Relaxed point defects in CoAl2 (Fm-3m)

Each is one defect in a periodic cell, named by the atoms that it adds and removes. Nearby atoms may have rearranged, and its site needn't be the most stable one. Unless it was free, the lattice is the bulk crystal's, which may come from another functional.

One Co vacancy (Al32Co15), relaxed in r2SCAN:
47
Lattice="-5.6136 5.6136 -5.6136 5.6136 5.6136 -5.6136 5.6136 -5.6136 -5.6136" pbc="T T T"
Al 4.207 4.207 -12.615
Co 2.781 2.781 -11.227
Al 1.433 1.433 -9.795
Al 4.226 1.406 -9.821
Al 7.001 1.406 -9.821
Al 1.406 4.226 -9.821
Al 4.207 4.207 -9.84
Al 1.406 7.001 -9.821
Co 2.781 0 -8.446
Co 8.446 0 -8.446
Co 0 2.781 -8.446
Co 5.614 2.833 -8.395
Co 2.833 5.614 -8.395
Co 0 8.446 -8.446
Al 1.406 -1.406 -7.001
Al 4.207 -1.388 -7.02
Al 7.02 -1.388 -7.02
Al -1.406 1.406 -7.001
Al 1.406 1.406 -7.001
Al 4.207 1.388 -7.02
Al 7.02 1.388 -7.02
Al -1.388 4.207 -7.02
Al 1.388 4.207 -7.02
Al 4.181 4.181 -7.046
Al -1.388 7.02 -7.02
Al 1.388 7.02 -7.02
Co 2.833 -2.833 -5.614
Co 0 0 -5.614
Co 5.614 0 -5.614
Co -2.833 2.833 -5.614
Co 2.833 2.833 -5.614
Co 0 5.614 -5.614
Al 4.181 -4.181 -4.181
Al 1.406 -1.406 -4.226
Al 4.207 -1.388 -4.207
Al -1.406 1.406 -4.226
Al 1.406 1.406 -4.226
Al 4.207 1.388 -4.207
Al -4.181 4.181 -4.181
Al -1.388 4.207 -4.207
Al 1.388 4.207 -4.207
Al 4.181 4.181 -4.181
Co 2.781 0 -2.781
Co 0 2.781 -2.781
Al 1.433 -1.433 -1.433
Al -1.433 1.433 -1.433
Al 1.433 1.433 -1.433

One Al vacancy (Al31Co16, net moment 2.8 μB), relaxed in r2SCAN:
47
Lattice="-5.6136 5.6136 -5.6136 5.6136 5.6136 -5.6136 5.6136 -5.6136 -5.6136" pbc="T T T"
Al 4.271 4.271 -15.381
Co 5.558 2.786 -13.978
Co 2.786 5.558 -13.978
Al 4.15 1.347 -12.57
Al 1.347 4.15 -12.57
Al 4.102 4.102 -12.523
Co 5.558 5.558 -11.206
Co 0.457 0.457 -10.77
Co 2.35 2.35 -10.77
Al 4.15 -1.343 -9.88
Al -1.343 4.15 -9.88
Al 4.355 1.403 -9.824
Al 7.017 1.403 -9.824
Al 9.679 1.403 -9.824
Al 4.15 4.15 -9.767
Al 1.403 4.355 -9.824
Al 1.403 7.017 -9.824
Al 1.403 9.679 -9.824
Co 2.35 0.457 -8.877
Co 0.457 2.35 -8.877
Co 5.558 -2.751 -8.441
Co 5.634 2.863 -8.365
Co -2.751 5.558 -8.441
Co 2.863 5.634 -8.365
Al 1.347 -1.343 -7.077
Al 4.102 -1.296 -7.125
Al -1.343 1.347 -7.077
Al 4.15 1.46 -7.077
Al -1.296 4.102 -7.125
Al 1.46 4.15 -7.077
Al 4.271 -4.154 -6.957
Al 7.017 1.403 -7.017
Al -4.154 4.271 -6.957
Al 1.403 7.017 -7.017
Al 1.403 1.403 -6.873
Al 4.318 4.318 -6.909
Co 2.786 -2.751 -5.669
Co 5.558 0.021 -5.669
Co -2.751 2.786 -5.669
Co 0.021 5.558 -5.669
Co 2.863 2.863 -5.593
Al 1.403 -1.403 -4.21
Al -1.403 1.403 -4.21
Al 1.403 1.403 -4.21
Al 4.21 1.403 -4.21
Al 1.403 4.21 -4.21
Al 1.403 1.403 -1.548
